Relaxed structures from a DFT study of interstitial O in HfO2 (P21/c)

They can include metastable forms and reference structures, such as a clean host or a free molecule. Learned potentials proposed many of the starting structures, and made any amorphous part.

A periodic cell (Hf48O97, charge +2), relaxed in HSE06:
145
Lattice="-4.2489 10.3633 -5.2169 4.2489 10.3633 5.2169 11.0918 -5.1816 -5.2374" pbc="T T T"
Hf 7.74 5.38 -8.928
O 6.164 6.497 -7.951
O 6.645 3.853 -7.732
O 6.65 9.019 -7.729
O 8.484 0.899 -7.072
O 8.48 6.036 -7.052
O 3.363 6.026 -7.02
O 8.463 11.216 -7.037
Hf 5.088 4.957 -6.746
Hf 5.089 10.149 -6.741
Hf 7.307 2.397 -6.329
Hf 2.223 7.518 -6.304
Hf 7.297 7.54 -6.322
O -1.375 8.84 -6.098
O 9.027 -1.72 -6.029
O 3.903 3.441 -6.015
O 9.029 3.472 -6.026
O 3.908 8.636 -6.03
O 9.018 8.613 -6.048
O -1.713 10.161 -5.685
O 5.751 1.267 -5.352
O 10.864 6.436 -5.354
O 0.685 11.638 -5.363
O 10.804 11.58 -5.353
O 10.848 -3.941 -5.346
O 10.851 1.246 -5.34
O 5.729 6.435 -5.339
O 0.594 6.462 -5.33
O 5.724 11.621 -5.332
O 1.034 9.093 -5.15
O 6.22 3.926 -5.124
O 6.219 9.104 -5.118
O 8.073 1.724 -4.451
O 2.917 6.908 -4.408
O 8.049 6.891 -4.436
O 2.945 12.104 -4.408
O 8.029 12.083 -4.426
O -2.223 12.152 -4.378
Hf 4.652 2.811 -4.153
Hf 9.75 -2.399 -4.129
Hf 9.781 2.82 -4.147
Hf -0.438 7.931 -4.06
Hf 4.66 7.983 -4.141
Hf 9.762 7.984 -4.149
Hf -0.458 13.167 -4.143
Hf 4.665 13.176 -4.12
Hf 9.732 13.17 -4.133
Hf 6.939 0.222 -3.762
Hf 11.971 0.221 -3.695
Hf 1.771 5.384 -3.689
Hf 6.88 5.392 -3.709
Hf 11.994 5.404 -3.722
Hf 1.768 10.591 -3.702
Hf 6.869 10.573 -3.7
Hf 11.983 10.572 -3.723
Hf 6.866 15.756 -3.704
O 8.62 -0.86 -3.436
O 3.487 4.327 -3.432
O 8.591 4.3 -3.415
O -1.656 9.42 -3.385
O 3.468 9.493 -3.434
O 8.59 9.493 -3.427
O 3.467 14.688 -3.404
O 8.577 14.669 -3.413
O 5.338 1.324 -2.754
O 10.409 1.34 -2.725
O 0.187 6.523 -2.707
O 5.303 6.502 -2.728
O 10.43 6.521 -2.74
O 0.185 11.691 -2.75
O 5.305 11.698 -2.717
O 10.421 11.702 -2.747
O 5.306 16.884 -2.726
O 5.88 -1.36 -2.531
O 5.787 3.834 -2.515
O 0.65 3.878 -2.484
O 10.914 3.856 -2.515
O 0.683 9.02 -2.508
O 5.776 9.02 -2.512
O 10.91 9.037 -2.522
O 0.673 14.209 -2.507
O 5.775 14.209 -2.486
O 7.601 0.859 -1.819
O 2.486 6.02 -1.786
O 7.624 6.052 -1.826
O 12.747 6.068 -1.832
O 2.495 11.235 -1.823
O 7.605 11.231 -1.794
O 2.517 16.514 -1.831
Hf 4.516 -0.17 -1.61
O 2.498 0.663 -1.614
Hf 4.21 10.149 -1.552
Hf -0.93 4.982 -1.518
Hf 4.226 4.964 -1.537
Hf 9.351 4.977 -1.543
Hf -0.89 10.147 -1.521
Hf 9.336 10.157 -1.544
Hf -0.93 15.285 -1.537
Hf 4.205 15.343 -1.529
Hf 6.495 2.42 -1.086
Hf 11.541 2.373 -1.098
Hf 6.448 7.545 -1.111
Hf 1.329 7.555 -1.074
Hf 11.555 7.565 -1.109
Hf 1.328 12.746 -1.088
Hf 6.43 12.737 -1.079
Hf 1.16 17.842 -1.109
Hf 1.246 2.489 -1.023
O 3.064 3.376 -0.873
O 8.18 3.482 -0.794
O 13.267 3.452 -0.833
O 3.05 8.632 -0.816
O 8.154 8.653 -0.812
O 3.04 13.845 -0.795
O 4.871 6.444 -0.118
O 9.989 6.447 -0.129
O 4.874 11.602 -0.114
O 0.237 3.916 0.112
O 5.346 3.942 0.095
O 10.477 3.93 0.106
O 0.254 9.107 0.108
O 5.357 9.101 0.091
O 10.476 9.114 0.082
O 0.237 14.279 0.105
O 5.353 14.292 0.119
O 0.207 19.427 0.113
O 2.079 17.269 0.729
O 2.051 6.917 0.818
O 7.186 6.908 0.779
O 12.288 6.902 0.796
O 2.09 12.084 0.797
O 7.164 12.067 0.896
Hf 8.908 7.978 1.047
Hf 3.765 7.976 1.065
Hf 3.793 13.172 1.088
Hf 6.008 5.407 1.509
Hf 5.983 10.498 1.455
O 2.616 4.322 1.77
O 2.636 9.518 1.791
O 7.774 9.512 1.839
O 2.609 14.678 1.806
O 4.403 6.496 2.492
O 4.566 11.706 2.519
O 4.919 9.011 2.706
Hf 3.337 10.143 3.694

A periodic cell (Hf48O97, charge -2), relaxed in HSE06:
145
Lattice="-4.2489 10.3633 -5.2169 4.2489 10.3633 5.2169 11.0918 -5.1816 -5.2374" pbc="T T T"
O 6.19 6.505 -7.95
O 6.583 3.842 -7.73
O 6.682 9.018 -7.735
O 8.492 0.906 -7.061
O 8.571 6.044 -7.126
O 3.359 6.069 -7.046
O 8.49 11.238 -7.04
Hf 5.093 4.988 -6.784
Hf 5.095 10.116 -6.755
Hf 7.328 7.5 -6.376
Hf 7.372 2.439 -6.331
Hf 2.148 7.571 -6.301
O 9.023 -1.716 -6.039
O 3.906 3.475 -6.035
O 3.91 8.634 -6.027
O 9.032 8.626 -6.05
O 8.905 3.642 -5.708
O 10.859 -3.942 -5.391
O 5.773 1.287 -5.369
O 5.76 6.443 -5.353
O 10.829 11.594 -5.371
O 10.832 1.282 -5.342
O 0.635 6.401 -5.32
O 10.857 6.416 -5.318
O 5.748 11.608 -5.331
O 0.674 11.669 -5.337
O 6.207 3.941 -5.103
O 1.165 9.074 -5.101
O 6.239 9.092 -5.128
O -1.22 10.029 -4.725
O 8.089 6.838 -4.474
O 8.071 1.679 -4.422
O 2.953 6.886 -4.426
O 2.949 12.064 -4.414
O 8.062 12.072 -4.424
O -2.301 12.28 -4.355
Hf 4.653 7.983 -4.159
Hf -0.587 8.089 -4.191
Hf 9.81 -2.423 -4.138
Hf 4.661 2.812 -4.145
Hf 9.749 2.808 -4.056
Hf 9.767 7.974 -4.148
Hf -0.48 13.155 -4.136
Hf 4.648 13.157 -4.131
Hf 9.782 13.187 -4.141
Hf -3.02 10.421 -3.778
Hf 6.867 0.209 -3.683
Hf 11.989 0.22 -3.716
Hf 1.736 5.421 -3.705
Hf 6.88 5.389 -3.693
Hf 11.987 5.399 -3.689
Hf 1.723 10.57 -3.709
Hf 6.879 10.567 -3.708
Hf 11.978 10.586 -3.736
Hf 6.862 15.776 -3.69
O 8.6 -0.908 -3.408
O 3.47 4.311 -3.419
O 3.475 9.487 -3.421
O 8.586 9.464 -3.416
O 3.489 14.677 -3.439
O 8.554 14.663 -3.435
O 8.549 4.27 -3.279
O -1.949 8.862 -2.84
O 10.427 11.687 -2.766
O 5.317 1.348 -2.729
O 10.436 1.313 -2.702
O 0.193 6.545 -2.718
O 5.322 6.516 -2.742
O 10.413 6.514 -2.716
O 0.175 11.69 -2.712
O 5.317 11.686 -2.729
O 5.277 16.876 -2.715
O 5.772 -1.325 -2.49
O 10.9 3.849 -2.473
O 0.657 3.866 -2.499
O 5.786 3.856 -2.499
O 5.791 9.027 -2.511
O 10.902 9.028 -2.504
O 0.643 9.072 -2.49
O 0.656 14.183 -2.511
O 5.773 14.208 -2.493
O 2.449 0.913 -1.831
O 7.648 0.877 -1.816
O 2.502 6.061 -1.812
O 7.624 6.086 -1.795
O 12.729 6.052 -1.819
O 2.496 11.227 -1.815
O 7.629 11.237 -1.824
O 2.408 16.245 -1.805
Hf -0.905 4.99 -1.526
Hf 4.215 4.963 -1.54
Hf 9.33 4.972 -1.482
Hf 4.212 10.149 -1.546
Hf 9.354 10.164 -1.529
Hf -0.895 15.317 -1.53
Hf 4.205 15.325 -1.518
Hf 4.08 -0.236 -1.399
Hf -0.898 10.06 -1.441
Hf 1.336 17.865 -1.165
Hf 1.296 2.412 -1.083
Hf 6.444 2.363 -1.102
Hf 11.566 2.367 -1.075
Hf 1.309 7.552 -1.104
Hf 6.445 7.573 -1.085
Hf 11.559 7.565 -1.08
Hf 1.312 12.717 -1.094
Hf 6.451 12.748 -1.096
O 3.2 18.649 -1.128
O 3.047 3.461 -0.821
O 8.153 3.469 -0.772
O 13.275 3.473 -0.811
O 3.03 8.649 -0.817
O 8.154 8.669 -0.785
O 3.049 13.783 -0.82
O 4.871 6.447 -0.139
O 9.983 6.459 -0.092
O 4.874 11.62 -0.132
O 5.348 3.93 0.096
O 10.468 3.924 0.12
O 0.219 3.962 0.103
O 5.341 9.116 0.092
O 10.462 9.117 0.114
O 0.241 14.267 0.116
O 5.345 14.275 0.114
O 0.279 19.413 0.085
O 0.242 9.078 0.151
O 2.064 17.209 0.701
O 2.063 6.906 0.787
O 7.157 6.929 0.834
O 12.312 6.893 0.785
O 2.064 12.072 0.802
O 7.184 12.098 0.78
Hf 3.781 7.993 1.062
Hf 8.874 8.032 1.132
Hf 3.776 13.171 1.077
Hf 6.005 5.369 1.496
Hf 6 10.601 1.5
O 2.639 4.364 1.783
O 2.605 9.485 1.807
O 7.719 9.564 1.79
O 2.601 14.674 1.802
O 4.435 6.517 2.461
O 4.413 11.706 2.467
O 4.922 9.033 2.695
Hf 3.372 10.149 3.697

A periodic cell (Hf48O97, charge +1, net moment 1 μB), relaxed in HSE06:
145
Lattice="-4.2489 10.3633 -5.2169 4.2489 10.3633 5.2169 11.0918 -5.1816 -5.2374" pbc="T T T"
Hf 7.758 5.365 -8.946
O 6.185 6.493 -7.972
O 6.636 3.85 -7.726
O 6.649 9.014 -7.728
O 8.499 0.892 -7.06
O 8.496 6.045 -7.07
O 3.363 6.073 -7.038
O 8.463 11.216 -7.038
Hf 5.082 4.976 -6.759
Hf 5.089 10.146 -6.749
Hf 7.313 2.387 -6.327
Hf 7.301 7.532 -6.33
Hf 2.186 7.565 -6.311
O -1.338 8.689 -6.062
O 9.02 -1.721 -6.029
O 3.901 3.481 -6.032
O 9.017 3.483 -6
O 9.009 8.615 -6.031
O 3.885 8.663 -6.019
O -1.606 9.917 -5.543
O 10.875 -3.948 -5.359
O 5.754 1.265 -5.357
O 0.682 11.676 -5.359
O 10.857 1.25 -5.345
O 5.729 6.442 -5.35
O 10.858 6.434 -5.349
O 0.592 6.461 -5.329
O 5.727 11.621 -5.341
O 10.792 11.568 -5.342
O 6.218 3.93 -5.121
O 1.007 9.112 -5.129
O 6.213 9.098 -5.122
O 8.068 1.714 -4.447
O 2.917 6.904 -4.428
O 8.055 6.877 -4.446
O -2.167 12.084 -4.424
O 2.955 12.087 -4.419
O 8.03 12.078 -4.435
Hf 4.658 2.817 -4.17
Hf 9.774 -2.394 -4.146
Hf 9.771 2.813 -4.139
Hf 4.649 7.988 -4.144
Hf 9.762 7.979 -4.144
Hf -0.453 13.177 -4.141
Hf 4.663 13.18 -4.128
Hf 9.727 13.17 -4.125
Hf -0.426 7.907 -4.045
Hf 6.919 0.213 -3.737
Hf 11.976 0.211 -3.709
Hf 1.779 5.379 -3.698
Hf 6.876 5.397 -3.704
Hf 11.992 5.399 -3.713
Hf 1.762 10.586 -3.712
Hf 6.867 10.572 -3.712
Hf 11.988 10.565 -3.708
Hf 6.862 15.773 -3.703
O 8.607 -0.88 -3.428
O 3.475 4.296 -3.415
O 8.581 4.295 -3.401
O 3.46 9.484 -3.418
O 8.584 9.48 -3.425
O 3.462 14.68 -3.4
O 8.568 14.674 -3.418
O -1.681 9.353 -3.317
O 5.344 1.346 -2.76
O 10.415 1.331 -2.735
O 0.199 6.498 -2.707
O 5.306 6.517 -2.735
O 10.424 6.518 -2.736
O 0.186 11.676 -2.744
O 5.307 11.701 -2.73
O 10.428 11.697 -2.743
O 5.295 16.899 -2.722
O 5.814 -1.316 -2.515
O 0.671 3.85 -2.495
O 5.787 3.851 -2.508
O 10.903 3.852 -2.511
O 0.682 9.01 -2.493
O 5.776 9.033 -2.511
O 10.902 9.033 -2.511
O 0.667 14.204 -2.502
O 5.772 14.227 -2.501
O 2.61 1.039 -1.955
O 7.625 0.881 -1.83
O 2.511 6.057 -1.818
O 7.625 6.071 -1.826
O 12.734 6.058 -1.827
O 2.499 11.24 -1.825
O 7.626 11.251 -1.843
O 2.502 16.493 -1.826
Hf 4.347 -0.076 -1.613
Hf -0.902 4.954 -1.509
Hf 4.231 4.973 -1.526
Hf 9.346 4.981 -1.536
Hf -0.884 10.139 -1.505
Hf 4.215 10.153 -1.538
Hf 9.334 10.157 -1.544
Hf -0.937 15.277 -1.528
Hf 4.203 15.341 -1.528
Hf 1.328 2.4 -1.084
Hf 6.491 2.415 -1.094
Hf 11.544 2.372 -1.103
Hf 1.342 7.549 -1.066
Hf 6.443 7.563 -1.1
Hf 11.553 7.56 -1.099
Hf 1.325 12.737 -1.089
Hf 6.441 12.741 -1.112
Hf 1.142 17.822 -1.104
O 13.263 3.449 -0.826
O 3.038 3.496 -0.785
O 8.172 3.493 -0.788
O 3.042 8.652 -0.797
O 8.145 8.672 -0.798
O 3.027 13.85 -0.795
O 4.874 6.453 -0.117
O 9.985 6.451 -0.121
O 4.873 11.631 -0.127
O 0.24 3.914 0.114
O 5.366 3.949 0.103
O 10.475 3.933 0.104
O 0.249 9.103 0.119
O 5.353 9.116 0.102
O 10.47 9.11 0.094
O 0.235 14.271 0.115
O 5.351 14.298 0.105
O 0.196 19.41 0.124
O 7.212 12.054 0.737
O 2.072 17.246 0.746
O 2.076 6.893 0.807
O 7.19 6.899 0.779
O 12.303 6.895 0.783
O 2.081 12.076 0.792
Hf 3.784 7.996 1.074
Hf 8.897 7.999 1.071
Hf 3.786 13.17 1.082
Hf 6.011 5.408 1.51
Hf 6.007 10.593 1.486
O 2.593 4.288 1.812
O 2.616 9.495 1.805
O 7.714 9.478 1.845
O 2.61 14.665 1.819
O 4.396 6.488 2.492
O 4.462 11.685 2.492
O 4.921 9.01 2.732
Hf 3.342 10.141 3.696

A periodic cell (Hf48O97), relaxed in HSE06:
145
Lattice="-4.2489 10.3633 -5.2169 4.2489 10.3633 5.2169 11.0918 -5.1816 -5.2374" pbc="T T T"
Hf 7.732 5.39 -8.909
O 6.17 6.52 -7.955
O 6.629 3.858 -7.712
O 6.645 9.031 -7.725
O 8.49 0.905 -7.063
O 3.354 6.075 -7.036
O 8.482 6.081 -7.037
O 8.478 11.238 -7.04
Hf 5.072 4.985 -6.751
Hf 5.075 10.151 -6.751
Hf 7.303 2.391 -6.315
Hf 2.164 7.567 -6.304
Hf 7.3 7.568 -6.309
O 9.017 -1.705 -6.042
O 3.903 3.481 -6.038
O 9.002 3.491 -5.986
O 3.891 8.654 -6.028
O 9.015 8.657 -6.023
O -1.494 9.172 -5.695
O 10.854 -3.917 -5.35
O 5.741 1.27 -5.35
O 0.638 11.633 -5.352
O 10.856 11.626 -5.359
O 10.847 1.265 -5.345
O 0.647 6.395 -5.301
O 5.732 6.451 -5.34
O 10.847 6.451 -5.336
O 5.728 11.625 -5.34
O 6.21 3.941 -5.109
O 1.064 9.112 -5.12
O 6.209 9.114 -5.115
O 8.052 1.724 -4.432
O 2.928 6.913 -4.419
O 8.044 6.91 -4.417
O -2.16 12.036 -4.443
O 2.932 12.096 -4.416
O 8.035 12.086 -4.432
Hf 9.767 -2.372 -4.151
Hf 4.645 2.823 -4.153
Hf 9.761 2.818 -4.134
Hf -0.452 8 -4.111
Hf 4.642 7.993 -4.143
Hf 9.767 7.999 -4.143
Hf -0.469 13.167 -4.139
Hf 4.655 13.177 -4.139
Hf 9.742 13.183 -4.14
Hf 6.885 0.217 -3.72
Hf 11.981 0.221 -3.709
Hf 1.754 5.396 -3.698
Hf 6.869 5.407 -3.695
Hf 11.985 5.404 -3.702
Hf 1.753 10.588 -3.704
Hf 6.865 10.582 -3.705
Hf 11.992 10.599 -3.727
Hf 6.857 15.779 -3.698
O 8.598 -0.86 -3.432
O 3.475 4.319 -3.417
O 8.582 4.319 -3.404
O 3.467 9.5 -3.421
O 8.587 9.501 -3.424
O 3.484 14.692 -3.435
O 8.573 14.688 -3.423
O -1.691 9.429 -3.288
O 5.315 1.349 -2.738
O 10.417 1.338 -2.732
O 0.182 6.538 -2.716
O 5.302 6.526 -2.726
O 10.415 6.527 -2.725
O 0.182 11.687 -2.729
O 5.301 11.704 -2.729
O 10.421 11.706 -2.747
O 5.28 16.895 -2.714
O 5.815 -1.31 -2.53
O 0.664 3.861 -2.495
O 5.78 3.856 -2.501
O 10.895 3.856 -2.507
O 0.671 9.035 -2.499
O 5.779 9.035 -2.503
O 10.906 9.045 -2.522
O 0.65 14.194 -2.51
O 5.776 14.225 -2.505
O 2.551 0.983 -1.906
O 7.613 0.88 -1.821
O 2.495 6.062 -1.812
O 7.602 6.051 -1.793
O 12.725 6.059 -1.817
O 2.488 11.23 -1.812
O 7.614 11.242 -1.822
O 2.397 16.274 -1.77
Hf 4.255 -0.143 -1.606
Hf -0.899 4.978 -1.522
Hf 4.214 4.975 -1.526
Hf 9.332 4.979 -1.526
Hf -0.902 10.149 -1.5
Hf 4.212 10.153 -1.533
Hf 9.331 10.157 -1.542
Hf -0.9 15.326 -1.525
Hf 4.198 15.324 -1.518
O 3.382 18.519 -1.304
Hf 1.326 2.382 -1.093
Hf 6.452 2.394 -1.092
Hf 11.546 2.378 -1.101
Hf 1.325 7.561 -1.08
Hf 6.433 7.568 -1.086
Hf 11.548 7.57 -1.098
Hf 1.318 12.738 -1.089
Hf 6.434 12.752 -1.103
Hf 1.304 17.904 -1.108
O 3.027 3.492 -0.786
O 8.164 3.466 -0.81
O 13.255 3.465 -0.824
O 8.163 8.635 -0.825
O 3.039 8.651 -0.804
O 3.055 13.787 -0.817
O 4.867 6.442 -0.116
O 9.976 6.455 -0.111
O 4.867 11.621 -0.121
O 0.236 3.932 0.117
O 5.35 3.926 0.107
O 10.466 3.938 0.104
O 0.241 9.113 0.122
O 5.348 9.114 0.103
O 10.468 9.119 0.085
O 0.242 14.298 0.109
O 5.347 14.274 0.111
O 0.187 19.471 0.133
O 2.07 6.903 0.803
O 7.158 6.938 0.836
O 12.292 6.913 0.786
O 2.062 12.088 0.807
O 7.18 12.113 0.758
O 2.091 17.291 0.754
Hf 3.786 7.999 1.081
Hf 8.889 8.01 1.079
Hf 3.779 13.171 1.085
Hf 6.002 5.387 1.52
Hf 6.004 10.615 1.493
O 7.761 9.592 1.719
O 2.594 4.297 1.815
O 2.615 9.499 1.813
O 2.614 14.694 1.793
O 4.425 6.534 2.495
O 4.431 11.705 2.496
O 4.944 9.045 2.727
Hf 3.349 10.152 3.705

A periodic cell (Hf48O97), relaxed in HSE06:
145
Lattice="-4.2489 10.3633 -5.2169 4.2489 10.3633 5.2169 11.0918 -5.1816 -5.2374" pbc="T T T"
Hf 7.737 5.384 -8.901
O 6.174 6.514 -7.948
O 6.633 3.852 -7.705
O 6.65 9.026 -7.717
O 8.494 0.899 -7.055
O 3.359 6.069 -7.028
O 8.487 6.075 -7.029
O 8.482 11.232 -7.033
Hf 5.076 4.98 -6.743
Hf 5.08 10.145 -6.743
Hf 7.308 2.385 -6.307
Hf 2.168 7.561 -6.297
Hf 7.304 7.562 -6.302
O 9.021 -1.711 -6.034
O 3.908 3.475 -6.03
O 9.006 3.485 -5.979
O 3.895 8.649 -6.021
O 9.019 8.651 -6.015
O -1.49 9.166 -5.687
O 10.861 11.621 -5.351
O 10.858 -3.923 -5.342
O 5.745 1.265 -5.342
O 10.851 1.259 -5.337
O 0.651 6.389 -5.293
O 5.737 6.446 -5.332
O 10.851 6.446 -5.328
O 0.642 11.627 -5.344
O 5.732 11.619 -5.333
O 6.215 3.935 -5.101
O 1.069 9.106 -5.113
O 6.213 9.109 -5.108
O 8.056 1.719 -4.424
O 2.932 6.907 -4.411
O 8.049 6.904 -4.409
O -2.156 12.031 -4.435
O 2.936 12.09 -4.408
O 8.04 12.08 -4.424
Hf 9.771 -2.378 -4.143
Hf 4.65 2.818 -4.146
Hf 9.765 2.813 -4.127
Hf -0.448 7.994 -4.103
Hf 4.646 7.987 -4.135
Hf 9.771 7.993 -4.136
Hf -0.465 13.162 -4.131
Hf 4.659 13.171 -4.131
Hf 9.747 13.177 -4.133
Hf 6.89 0.212 -3.713
Hf 11.985 0.215 -3.702
Hf 1.758 5.39 -3.69
Hf 6.873 5.401 -3.687
Hf 11.989 5.399 -3.694
Hf 1.758 10.582 -3.696
Hf 6.87 10.576 -3.697
Hf 11.996 10.593 -3.719
Hf 6.861 15.773 -3.691
O 8.603 -0.866 -3.424
O 3.48 4.313 -3.41
O 8.587 4.313 -3.396
O 3.472 9.494 -3.413
O 8.591 9.496 -3.417
O 3.488 14.687 -3.427
O 8.577 14.683 -3.415
O -1.687 9.424 -3.281
O 5.319 1.344 -2.73
O 10.421 1.333 -2.724
O 0.186 6.532 -2.708
O 5.306 6.52 -2.719
O 10.419 6.521 -2.717
O 0.186 11.681 -2.722
O 5.305 11.699 -2.722
O 10.426 11.7 -2.74
O 5.284 16.889 -2.706
O 5.819 -1.316 -2.522
O 5.785 3.85 -2.493
O 0.669 3.855 -2.487
O 10.899 3.85 -2.499
O 0.675 9.029 -2.491
O 5.783 9.029 -2.496
O 10.911 9.039 -2.514
O 0.654 14.188 -2.502
O 5.78 14.219 -2.497
O 2.555 0.977 -1.898
O 7.617 0.874 -1.814
O 7.606 6.046 -1.786
O 2.5 6.056 -1.804
O 12.73 6.054 -1.809
O 2.492 11.224 -1.804
O 7.618 11.236 -1.814
O 2.402 16.268 -1.762
Hf 4.26 -0.149 -1.598
Hf -0.894 4.972 -1.514
Hf 4.219 4.969 -1.518
Hf 9.336 4.973 -1.518
Hf -0.898 10.144 -1.492
Hf 4.216 10.147 -1.525
Hf 9.335 10.151 -1.535
Hf -0.896 15.32 -1.517
Hf 4.202 15.318 -1.511
O 3.386 18.513 -1.297
Hf 1.33 2.376 -1.085
Hf 6.456 2.388 -1.085
Hf 11.55 2.372 -1.093
Hf 1.329 7.556 -1.073
Hf 6.437 7.562 -1.079
Hf 11.552 7.564 -1.091
Hf 1.323 12.732 -1.081
Hf 6.438 12.746 -1.095
Hf 1.308 17.899 -1.101
O 3.032 3.486 -0.779
O 8.169 3.46 -0.802
O 13.259 3.459 -0.816
O 3.043 8.645 -0.796
O 8.167 8.629 -0.818
O 3.06 13.782 -0.809
O 4.871 6.436 -0.108
O 9.98 6.449 -0.103
O 4.871 11.616 -0.113
O 0.24 3.926 0.125
O 5.354 3.92 0.115
O 10.47 3.933 0.111
O 0.245 9.108 0.13
O 5.352 9.109 0.111
O 10.472 9.113 0.093
O 0.246 14.292 0.117
O 5.352 14.268 0.118
O 0.191 19.465 0.14
O 2.075 6.898 0.81
O 7.162 6.932 0.844
O 12.296 6.907 0.794
O 2.066 12.082 0.815
O 7.184 12.107 0.766
O 2.096 17.285 0.762
Hf 3.791 7.993 1.089
Hf 8.894 8.004 1.086
Hf 3.783 13.166 1.092
Hf 6.007 5.382 1.528
Hf 6.008 10.609 1.5
O 7.765 9.587 1.727
O 2.598 4.291 1.822
O 2.62 9.493 1.82
O 2.619 14.689 1.801
O 4.429 6.528 2.503
O 4.436 11.699 2.504
O 4.949 9.039 2.735
Hf 3.353 10.146 3.713

A periodic cell (Hf48O97, charge -1, net moment 1 μB), relaxed in HSE06:
145
Lattice="-4.2489 10.3633 -5.2169 4.2489 10.3633 5.2169 11.0918 -5.1816 -5.2374" pbc="T T T"
Hf 7.904 5.291 -8.955
O 6.227 6.471 -7.985
O 6.605 3.831 -7.713
O 6.666 9.004 -7.729
O 8.499 0.914 -7.058
O 8.545 6.062 -7.075
O 3.373 6.074 -7.049
O 8.487 11.232 -7.038
Hf 5.089 4.976 -6.769
Hf 5.094 10.122 -6.749
Hf 7.328 2.399 -6.298
Hf 7.326 7.517 -6.347
Hf 2.164 7.568 -6.301
O 9.028 -1.713 -6.033
O 3.907 3.478 -6.03
O 3.91 8.636 -6.024
O 9.025 8.634 -6.027
O 8.937 3.561 -5.797
O 10.879 -3.944 -5.381
O 5.755 6.44 -5.358
O 10.831 11.595 -5.357
O 5.757 1.268 -5.349
O 10.844 1.268 -5.342
O 0.63 6.415 -5.318
O 10.861 6.431 -5.314
O 5.741 11.61 -5.332
O 0.666 11.658 -5.335
O 6.207 3.931 -5.095
O 1.155 9.087 -5.108
O 6.232 9.095 -5.12
O -1.342 9.905 -5.054
O 8.063 1.678 -4.41
O 2.952 6.883 -4.428
O 8.074 6.86 -4.445
O 2.949 12.076 -4.411
O 8.051 12.068 -4.427
O -2.214 12.159 -4.375
Hf 4.655 7.981 -4.152
Hf -0.534 8.065 -4.179
Hf 9.801 -2.41 -4.144
Hf 4.65 2.811 -4.139
Hf 9.754 2.802 -4.079
Hf 9.771 7.979 -4.138
Hf -0.458 13.165 -4.128
Hf 4.655 13.164 -4.13
Hf 9.761 13.172 -4.131
Hf 6.875 0.198 -3.686
Hf 11.992 0.214 -3.712
Hf 1.742 5.415 -3.7
Hf 6.88 5.39 -3.69
Hf 11.99 5.398 -3.691
Hf 1.752 10.572 -3.706
Hf 6.874 10.566 -3.706
Hf 11.986 10.589 -3.722
Hf 6.866 15.773 -3.692
O 8.599 -0.907 -3.41
O 3.463 4.3 -3.407
O 3.482 9.486 -3.416
O 8.588 9.473 -3.415
O 3.485 14.678 -3.425
O 8.564 14.662 -3.424
O 8.564 4.281 -3.323
O -1.859 9.081 -2.964
O 5.319 1.34 -2.726
O 10.432 1.309 -2.711
O 0.189 6.547 -2.724
O 5.317 6.514 -2.738
O 10.419 6.514 -2.713
O 0.17 11.669 -2.724
O 5.314 11.691 -2.727
O 10.424 11.684 -2.746
O 5.286 16.879 -2.714
O 5.781 -1.33 -2.502
O 10.901 3.845 -2.484
O 0.663 3.86 -2.492
O 5.782 3.851 -2.493
O 5.791 9.026 -2.505
O 10.908 9.029 -2.504
O 0.659 9.064 -2.499
O 0.664 14.186 -2.5
O 5.778 14.215 -2.496
O 2.524 0.995 -1.918
O 7.635 0.867 -1.808
O 2.503 6.066 -1.816
O 7.619 6.067 -1.794
O 12.734 6.053 -1.818
O 2.5 11.231 -1.813
O 7.628 11.238 -1.829
O 2.435 16.313 -1.8
Hf 4.16 -0.182 -1.501
Hf -0.897 4.984 -1.521
Hf 4.215 4.964 -1.53
Hf 9.335 4.97 -1.497
Hf 4.217 10.147 -1.537
Hf 9.343 10.153 -1.532
Hf -0.901 15.308 -1.519
Hf 4.209 15.327 -1.516
Hf -0.896 10.087 -1.444
Hf 1.321 2.394 -1.089
Hf 6.453 2.371 -1.094
Hf 11.559 2.365 -1.083
Hf 1.315 7.555 -1.099
Hf 6.443 7.565 -1.086
Hf 11.56 7.562 -1.084
Hf 1.32 12.72 -1.085
Hf 6.449 12.745 -1.102
Hf 1.288 17.872 -1.135
O 3.199 18.689 -1.094
O 3.038 3.486 -0.785
O 8.161 3.466 -0.782
O 13.266 3.464 -0.812
O 3.032 8.651 -0.808
O 8.158 8.652 -0.8
O 3.043 13.801 -0.809
O 4.871 6.444 -0.126
O 9.988 6.452 -0.097
O 4.873 11.623 -0.129
O 0.236 3.938 0.116
O 5.359 3.931 0.107
O 10.471 3.925 0.116
O 0.245 9.086 0.145
O 5.343 9.111 0.097
O 10.468 9.108 0.107
O 0.244 14.275 0.12
O 5.348 14.28 0.114
O 0.232 19.417 0.113
O 7.195 12.085 0.749
O 2.064 17.246 0.731
O 2.071 6.895 0.79
O 7.166 6.92 0.824
O 12.318 6.888 0.781
O 2.072 12.073 0.805
Hf 3.781 7.992 1.069
Hf 8.886 8.013 1.106
Hf 3.781 13.172 1.084
Hf 6.011 5.381 1.508
Hf 6.004 10.608 1.493
O 2.621 4.326 1.809
O 2.61 9.484 1.813
O 7.726 9.545 1.771
O 2.608 14.68 1.807
O 4.43 6.516 2.482
O 4.423 11.7 2.477
O 4.933 9.037 2.719
Hf 3.363 10.144 3.703
